Relaxed structures: amorphous Sn61Zr24Si15 oxide

A learned potential made each cell by melting and quenching, and DFT then relaxed it at 0 K.

A cell of the glass, with its volume free (O66Si5Sn20Zr8), relaxed in r2SCAN+rVV10:
99
Lattice="10.9433 0 0 0 10.9433 0 0 0 10.9433" pbc="T T T"
Zr 5.487 5.164 0.011
Si 6.081 8.586 0.08
Sn 8.949 4.462 0.236
O 9.935 7.94 0.201
Sn 1.638 5.058 0.333
Sn 0.622 8.994 0.394
O 7.402 5.677 0.518
O 1.577 7.09 0.453
Sn 3.411 7.953 0.552
Zr 9.897 1.032 0.709
O 7.544 8.302 0.701
Sn 2.401 1.599 0.843
Zr 6.559 1.688 0.773
O 8.559 2.591 0.766
O 5.06 9.296 1.119
O 4.45 1.484 1.202
O 2.338 9.506 1.22
O 8.027 0.244 1.537
O 0.322 2.345 1.572
O 4.612 4.526 1.597
O 10.518 10.21 1.755
O 9.662 5.288 1.881
Zr 8.388 6.871 2.14
O 1.939 4.704 2.243
O 3.864 7.13 2.395
O 2.508 1.868 2.868
O 6.571 1.679 3.115
O 9.761 7.949 3.064
Si 10.398 9.403 3.174
Sn 4.812 8.677 3.266
Sn 4.449 1.617 3.353
Zr 0.884 3.208 3.356
Sn 3.869 5.035 3.354
O 6.819 8.692 3.408
O 5.055 10.632 3.382
Sn 7.25 10.679 3.375
O 7.267 6.082 3.529
O 0.958 9.298 3.677
O 5.084 3.482 3.975
O 9.357 10.313 4.06
O 0.24 1.627 4.476
O 8.428 3.189 4.592
O 2.46 4.107 4.575
O 4.83 6.184 4.689
O 10.884 4.399 4.838
O 3.718 8.691 4.948
Zr 6.626 2.496 5.261
O 7.413 0.278 5.355
O 4.711 1.452 5.388
O 1.961 6.79 5.361
Sn 1.673 8.806 5.404
Si 9.43 4.014 5.526
Zr 6.865 6.26 5.469
O 2.034 10.777 5.658
Si 0.89 1.02 5.8
O 8.243 8.034 5.83
O 8.808 5.496 5.914
Sn 8.945 9.99 6.031
Sn 1.551 4.96 6.183
Sn 3.941 7.131 6.31
O 10.718 8.749 6.304
O 6.579 4.232 6.405
O 1.878 2.086 6.511
O 10.65 0.402 6.837
O 9.779 3.156 6.845
O 5.804 7.329 6.805
Sn 9.702 7.084 6.856
Sn 3.567 1.04 6.954
O 3.315 5.393 7.119
O 2.587 8.468 7.282
O 6.921 1.81 7.403
O 0.084 5.739 7.408
O 4.764 10.503 7.558
O 8.309 10.081 7.918
O 1.511 3.909 8.061
O 4.318 2.483 8.177
Sn 6.509 10.892 8.289
O 2.304 0.039 8.367
Sn 6.684 3.524 8.397
Sn 10.499 3.868 8.531
O 8.904 7.287 8.613
Sn 3.396 4.137 8.742
Si 2.458 9.332 8.654
Sn 0.282 0.346 8.859
O 5.344 4.917 8.863
O 8.524 4.21 9.136
O 0.886 9.195 9.23
O 10.436 2.062 9.482
O 6.538 9.152 9.574
O 3.523 8.819 9.69
Zr 8.656 8.765 9.827
O 6.689 0.735 10.072
O 9.743 10.545 10.088
O 3.285 5.538 10.215
O 10.816 4.765 10.345
O 6.321 3.297 10.485
O 2.407 3.187 10.589
O 1.06 0.444 10.849
O 5.247 7.194 10.826

A cell of the glass, with its volume free (O66Si5Sn20Zr8), relaxed in r2SCAN+rVV10:
99
Lattice="10.806 0 0 0 10.806 0 0 0 10.806" pbc="T T T"
O 2.008 7.9 0.063
O 8.646 9.603 0.096
O 2.1 0.701 0.237
O 1.283 5.384 0.188
O 8.911 1.443 0.442
O 3.413 3.424 0.416
O 10.645 3.339 0.463
Zr 10.049 5.343 0.845
O 6.421 6.866 0.755
Sn 4.828 2.279 1.077
Si 1.827 6.71 1.088
O 8.28 4.13 1.171
O 4.235 9.095 1.267
O 6.483 1.088 1.573
Zr 9.672 8.605 1.732
O 0.307 9.842 1.725
O 3.181 6.419 1.905
O 0.397 6.908 1.876
Sn 7.014 5.364 2.05
Zr 9.447 2.446 2.067
O 5.401 4.116 2.079
Sn 1.703 0.419 2.167
O 8.718 6.549 2.278
Sn 5.669 8.287 2.311
O 3.689 1.385 2.425
O 7.542 9.014 2.437
O 0.523 1.972 2.838
O 10.268 4.486 2.821
O 8.962 0.528 3.006
O 2.654 3.83 3.257
Sn 3.996 5.222 3.259
Sn 7.095 0.004 3.378
O 5.699 6.58 3.397
O 5.374 9.789 3.66
O 2.472 10.359 3.723
O 9.913 8.154 3.927
O 8.69 2.694 3.972
Sn 0.916 3.768 4.019
O 7.584 4.986 4.039
Sn 9.365 6.131 4.128
Sn 4.05 0.571 4.304
O 5.946 1.499 4.273
O 0.093 10.492 4.677
O 5.191 4.276 4.833
O 3.565 6.309 4.897
Zr 7.065 3.095 5.027
O 0.251 5.532 5.001
Si 0.092 8.941 5.004
Zr 9.59 1.133 5.122
O 1.46 8.174 5.202
O 7.959 10.376 5.282
O 0.234 2.631 5.453
O 8.041 6.974 5.531
Sn 6.176 6.072 5.627
O 3.197 2.009 5.686
Sn 1.893 6.405 5.962
O 4.15 10.454 6.058
O 2.168 4.311 6.246
O 5.927 8.22 6.19
O 8.202 2.135 6.385
Sn 7.913 8.763 6.41
Sn 4.097 3.758 6.485
O 10.031 8.823 6.464
O 7.226 4.522 6.555
Si 4.713 9.18 6.86
Zr 1.51 2.196 7.001
O 10.604 0.854 7.059
O 5.625 2.379 7.093
O 4.917 5.544 7.171
O 3.547 8.159 7.27
O 1.207 6.645 7.771
O 5.465 10.073 8.034
Sn 7.381 3.134 8.101
Sn 4.486 1.046 8.215
O 3.378 2.951 8.235
Sn 10.227 10.04 8.157
O 2.413 0.7 8.27
O 8.375 9.231 8.329
O 6.961 6.913 8.609
O 0.851 3.11 8.735
O 7.984 1.285 8.913
O 9.032 3.848 8.911
Zr 2.477 7.609 8.927
O 1.122 9.315 8.903
O 3.279 5.6 9.225
Zr 5.368 5.798 9.182
O 6.153 4.03 9.473
O 0.098 0.504 9.607
Si 1.837 10.703 9.644
Sn 9.941 2.298 9.688
O 3.376 9.853 9.692
Sn 2.28 4.002 9.801
O 4.529 7.643 9.782
Sn 7.713 8.011 10.034
O 5.317 1.298 10.082
Si 4.551 9.084 10.491
O 6.174 9.472 10.454
Sn 7.29 0.415 10.599
O 9.373 7.095 10.717

A cell of the glass, with its volume free (O68Si5Sn21Zr8), relaxed in r2SCAN+rVV10:
102
Lattice="10.9604 0 0 0 10.9604 0 0 0 10.9604" pbc="T T T"
O 0.493 4.442 0.021
O 4.982 5.238 0.005
O 10.896 10.239 0.153
Sn 5.432 9.99 0.346
O 1.168 2.088 0.48
O 7.503 3.224 0.686
Zr 3.204 1.396 0.815
O 5.255 1.007 0.974
Si 0.324 3.325 1.156
O 3.548 3.309 1.272
O 6.701 7.116 1.316
Zr 9.77 0.465 1.398
O 9.841 2.615 1.416
Si 4.564 4.56 1.433
O 1.117 6.903 1.37
Zr 1.193 9.047 1.549
O 2.545 10.574 1.524
Zr 7.835 5.225 1.753
O 9.668 5.772 1.763
O 7.907 0.559 1.905
Sn 6.593 2.038 2.092
O 5.857 3.955 2.282
O 5.145 9.397 2.281
O 3.989 5.697 2.432
O 0.639 3.933 2.641
O 10.528 9.805 2.618
Sn 0.325 5.974 2.911
O 0.21 1.221 3.007
Sn 6.279 7.861 3.143
O 2.34 8.524 3.101
O 3.699 1.086 3.234
O 8.511 3.991 3.442
Sn 3.498 10.053 3.509
Sn 10.041 2.768 3.59
O 7.339 6.188 3.607
O 7.617 9.077 3.919
O 6.24 1.689 4.037
O 1.882 5.732 4.229
Sn 3.976 5.716 4.415
O 4.805 7.498 4.433
Sn 10.828 10.775 4.442
O 9.111 1.164 4.458
O 10.205 6.35 4.491
O 2.505 2.989 4.846
Zr 4.213 2.04 4.948
O 1.853 10.404 4.917
O 4.992 4.048 5.103
Zr 8.599 5.409 5.11
O 4.706 10.408 5.198
O 10.599 3.698 5.274
Si 8.299 9.091 5.391
O 9.882 9.361 5.391
Sn 7.491 1.304 5.597
Sn 1.511 4.415 5.716
O 8.005 3.321 5.92
O 0.157 1.029 6.147
O 8.035 7.663 6.145
O 7.499 10.323 6.2
O 6.718 5.754 6.307
O 3.104 5.548 6.376
O 5.779 1.931 6.582
Si 4.914 9.708 6.654
Sn 1.81 0.085 6.817
O 3.311 1.366 6.911
Sn 6.236 3.921 6.883
O 5.694 8.33 6.853
O 9.456 5.095 7.053
Zr 9.965 2.86 7.172
Si 6.756 7.153 7.196
O 3.39 9.512 7.246
O 0.997 3.778 7.53
O 8.45 1.448 7.605
O 5.541 10.669 7.853
O 4.579 3.674 8.048
Sn 3.687 5.512 8.287
O 5.453 6.358 8.386
O 9.177 9.74 8.357
Sn 4.614 1.575 8.474
O 1.333 10.065 8.49
O 0.292 1.567 8.594
O 7.322 4.108 8.587
O 7.628 7.21 8.609
Sn 7.499 10.746 8.622
O 2.573 7.151 8.661
Sn 8.998 5.629 8.923
O 9.777 3.593 9.198
Sn 3.088 9.016 9.228
Sn 10.546 10.772 9.252
O 6.414 1.471 9.414
O 10.553 6.725 9.399
Zr 1.309 3.127 9.483
O 3.086 2.112 9.71
O 2.438 4.879 9.68
Sn 8.021 2.679 9.832
O 3.914 10.738 10.081
O 9.028 0.933 10.264
Sn 1.274 6.477 10.302
Sn 6.187 6.751 10.3
O 4.768 8.26 10.344
O 7.079 9.725 10.306
O 7.893 5.647 10.626
O 1.854 8.432 10.66

A cell of the glass, with its volume free (O66Si5Sn20Zr8), relaxed in r2SCAN+rVV10:
99
Lattice="10.8179 0 0 0 10.8179 0 0 0 10.8179" pbc="T T T"
Si 3.539 6.274 0.004
O 8.722 7.723 0.133
Zr 9.337 2.079 0.178
O 4.464 3.674 0.26
O 3.428 7.899 0.321
O 0.247 0.554 0.536
O 7.397 2.933 0.521
Sn 4.065 0.764 0.607
O 0.859 8.743 0.681
O 0.743 5.308 0.781
Zr 10.413 7.078 0.837
O 6.826 5.856 1.267
O 3.294 5.753 1.532
O 6.223 8.712 1.491
O 2.838 2.124 1.555
O 2.796 10.348 1.808
O 5.47 0.989 1.929
O 10.812 2.549 1.945
O 8.525 1.056 2.019
Sn 3.702 3.894 2.181
Zr 2.593 8.261 2.223
Sn 1.278 0.98 2.256
O 9.497 5.822 2.293
Sn 6.848 2.277 2.386
Sn 0.151 4.437 2.529
O 5.63 3.87 2.75
O 0.805 7.316 2.709
O 8.429 3.584 2.933
Sn 7.576 5.42 2.971
O 10.446 10.327 2.981
O 2.023 4.104 3.334
O 4.182 7.67 3.296
Si 9.099 0.384 3.388
Zr 6.581 8.763 3.38
O 8.772 7.975 3.787
O 6.443 6.768 4.05
O 7.864 10.371 4.01
Sn 10.775 8.556 4.066
O 1.992 9.078 4.145
O 1.931 0.932 4.166
O 5.296 10.17 4.218
O 7.196 2.016 4.41
O 9.789 1.442 4.506
O 10.652 4.24 4.557
O 4.062 4.355 4.783
Sn 8.87 3.259 4.935
O 7.975 5.094 5.045
Sn 4.441 6.509 4.958
Zr 3.431 10.203 5.089
O 4.486 1.606 5.239
Sn 6.357 0.545 5.496
Zr 1.787 4.169 5.514
O 10.536 7.17 5.546
O 2.476 6.197 5.593
O 10.633 9.872 5.648
Sn 0.668 0.892 5.739
Zr 8.352 7.16 5.682
Si 4.57 3.131 5.819
O 6.943 8.647 5.797
O 4.065 8.307 5.86
O 6.065 3.306 6.309
O 0.957 2.664 6.355
O 5.699 6.26 6.673
O 2.398 0.04 6.754
O 7.696 0.53 6.924
Sn 1.173 6.916 6.92
O 5.046 10.441 6.944
O 8.66 3.015 6.981
O 3.444 3.439 6.979
Sn 5.589 8.369 7.239
O 8.559 5.947 7.312
O 10.232 0.815 7.433
Zr 6.948 4.692 7.438
O 0.942 5.051 7.422
O 8.973 8.301 7.499
Si 8.728 1.506 7.683
Sn 10.388 9.603 7.658
O 1.299 8.591 7.812
Sn 3.588 10.475 8.497
O 4.151 8.498 8.62
O 5.557 3.982 8.819
O 6.76 8.112 8.937
Sn 3.634 3.43 9.08
Sn 8.568 7.041 9.093
O 8.551 1.451 9.266
O 3.993 1.471 9.413
O 7.607 5.262 9.377
O 1.762 3.071 9.468
O 10.561 6.52 9.519
Sn 0.708 4.717 9.557
O 2.709 5.573 9.61
O 10.245 9.771 9.581
O 2.1 10.441 9.809
O 9.952 3.657 10.166
O 5.093 6.301 10.296
O 4.944 10.242 10.257
Sn 5.458 8.34 10.497
Si 0.712 10.035 10.51
Sn 6.303 4.555 10.707

A cell of the glass, with its volume free (O66Si5Sn20Zr8), relaxed in r2SCAN+rVV10:
99
Lattice="10.8966 0 0 0 10.8966 0 0 0 10.8966" pbc="T T T"
O 9.042 2.315 0.153
O 5.727 0.09 0.316
Zr 4.366 1.976 0.324
Zr 6.314 6.617 0.252
O 8.398 10.652 0.318
Sn 8.931 8.669 0.437
O 2.767 0.543 0.518
O 3.682 3.701 0.631
O 6.509 2.466 0.991
Zr 9.919 0.819 1.335
O 10.495 9.638 1.341
O 1.858 5.617 1.359
O 4.756 6.512 1.387
Sn 2.474 9.618 1.443
O 7.428 5.422 1.57
O 7.451 7.971 1.607
Si 5.393 10.678 1.863
Sn 3.602 5.063 2.069
O 4.368 9.444 2.116
O 9.861 7.263 2.249
O 4.672 1.185 2.315
O 0.342 2.084 2.433
Sn 7.035 3.663 2.456
O 1.544 8.197 2.552
Sn 0.689 6.197 2.774
O 10.334 4.697 2.937
O 1.577 10.719 2.933
O 8.687 2.292 2.963
O 5.062 3.976 2.951
O 6.554 10.403 2.983
Sn 8.032 6.767 3.174
O 9.544 10.765 3.335
Si 1.471 1.357 3.378
O 2.64 2.425 3.41
Sn 10.746 9.057 3.426
Sn 10.347 3.12 4.036
O 2.679 5.355 4.046
Sn 7.864 0.662 4.093
Sn 4.504 2.28 4.057
O 7.624 4.867 4.059
O 6.507 7.545 4.226
O 6.545 2.349 4.257
O 9.091 8.173 4.473
O 0.55 6.968 4.603
O 3.712 8.414 4.629
Zr 5.526 9.148 4.61
O 0.643 1.477 4.839
O 4.343 0.392 4.885
O 0.941 9.405 5.239
O 4.128 3.568 5.494
Zr 2.215 7.669 5.524
O 7.089 10.363 5.493
Sn 7.749 3.565 5.628
Si 3.007 4.7 5.561
O 9.694 3.918 5.701
O 8.435 1.645 5.819
O 1.66 4.23 6.385
O 3.446 6.059 6.408
Sn 9.281 8.193 6.419
O 9.714 10.254 6.384
Sn 0.704 0.1 6.498
Si 4.216 0.243 6.516
O 4.979 9.725 6.821
O 2.682 0.316 7.032
O 5.05 1.548 7.065
O 6.595 3.936 7.123
O 8.466 6.323 7.097
Sn 8.045 0.188 7.211
O 5.742 7.251 7.358
O 10.789 7.345 7.51
O 2.574 8.195 7.52
O 7.964 9.017 7.642
O 0.419 1.541 7.85
Sn 6.736 5.643 8.034
O 3.807 3.803 8.18
Sn 3.929 6.847 8.345
Si 4.636 2.434 8.366
Sn 1.844 4.206 8.394
O 0.709 9.996 8.356
Sn 6.116 8.998 8.55
O 8.61 1.573 8.598
O 6.658 0.016 8.712
O 10.659 4.463 8.786
Sn 9.633 6.132 8.788
Sn 1.142 8.157 8.986
O 2.133 6.14 9.085
O 3.708 1.386 9.249
Zr 10.305 2.439 9.402
Zr 1.849 0.512 9.474
O 5.792 2.564 9.507
O 5.309 5.712 9.466
O 7.959 5.467 9.642
O 4.606 8.294 9.619
O 1.485 2.779 9.72
O 7.338 8.129 10.034
O 10.261 7.588 10.078
Zr 7.314 1.31 10.315
O 2.007 9.264 10.413
O 0.149 0.841 10.559

A cell of the glass, with its volume free (O68Si5Sn21Zr8), relaxed in r2SCAN+rVV10:
102
Lattice="10.8949 0 0 0 10.8949 0 0 0 10.8949" pbc="T T T"
O 5.029 2.886 0.052
O 0.564 6.731 0.11
O 2.168 9.473 0.099
O 3.557 7.305 0.2
O 1.491 4.356 0.371
O 8.63 8.527 0.352
Zr 7.004 10.198 0.359
O 8.645 2.971 0.682
O 4.789 9.667 0.749
Sn 10.805 8.48 0.803
O 0.093 10.475 0.954
O 8.745 6.037 1.154
O 3.96 4.779 1.335
Zr 2.399 6.093 1.306
O 6.379 6.846 1.419
O 8.41 0.361 1.804
O 6.086 1.101 1.757
Sn 0.89 3.115 1.872
Sn 4.565 2.721 1.966
O 2.587 2.072 2.08
O 6.472 4.019 2.168
Sn 8.424 4.249 2.223
O 1.459 7.819 2.172
O 6.795 9.246 2.161
Sn 7.999 7.623 2.546
Sn 5.291 5.575 2.588
O 9.748 8.695 2.616
Si 7.338 1.093 2.83
O 10.308 4.129 2.821
Sn 10.109 10.758 2.757
Zr 4.978 10.095 2.886
O 1.759 4.728 2.976
O 0.36 1.481 3.114
O 3.736 6.775 3.141
O 2.953 9.639 3.14
O 4.215 0.991 3.435
O 8.135 2.339 3.519
O 4.525 3.787 3.698
O 8.515 5.809 3.734
Si 1.699 8.455 3.689
Zr 2.285 0.66 3.842
O 6.665 0.19 3.992
O 0.709 9.811 3.979
O 6.068 6.38 4.298
O 0.365 7.306 4.315
O 8.019 8.281 4.539
Sn 2.805 4.218 4.583
O 9.247 10.807 4.612
Sn 10.518 5.378 4.69
O 5.242 9.136 4.673
Sn 4.407 7.345 5.043
O 2.204 2.384 5.133
O 2.517 8.184 5.134
Zr 10.035 8.706 5.281
Sn 9.11 1.944 5.407
O 9.424 3.885 5.489
Zr 7.056 9.857 5.628
O 1.336 5.025 5.742
O 3.864 5.477 5.74
Sn 7.577 6.229 5.704
O 2.46 10.884 5.888
O 9.53 6.634 6.072
O 7.558 1.088 6.358
O 6.516 7.762 6.552
O 10.488 1.423 6.696
O 0.386 9.005 6.728
O 6.825 4.753 6.808
Sn 1.512 1.458 6.898
O 8.687 9.337 6.9
O 3.923 7.683 7.048
Zr 2.255 9.179 7.191
Zr 2.629 5.8 7.393
O 6.043 10.199 7.427
O 1.973 2.835 8.184
O 1.745 7.461 8.247
Sn 5.506 8.294 8.218
Sn 7.035 0.987 8.279
O 5.354 2.434 8.439
O 0.896 5.19 8.391
O 1.539 10.862 8.371
Sn 5.813 4.544 8.48
O 3.872 4.875 8.533
O 8.132 2.517 8.853
O 8.887 6.975 8.943
Sn 8.843 9.067 8.861
O 5.924 6.504 9.146
Sn 0.018 6.809 9.082
O 3.93 9.139 9.143
O 8.33 10.838 9.548
Sn 0.785 3.58 9.559
O 10.706 8.849 9.564
O 9.845 4.307 9.687
O 6.851 8.711 9.689
Si 4.739 1.751 9.873
O 5.891 0.559 9.95
O 7.249 4.617 9.998
O 3.298 1.135 10.102
Si 8.491 3.502 10.056
Sn 1.505 0.304 10.347
Sn 7.466 6.666 10.521
Si 3.659 8.874 10.744
O 0.532 1.989 10.816
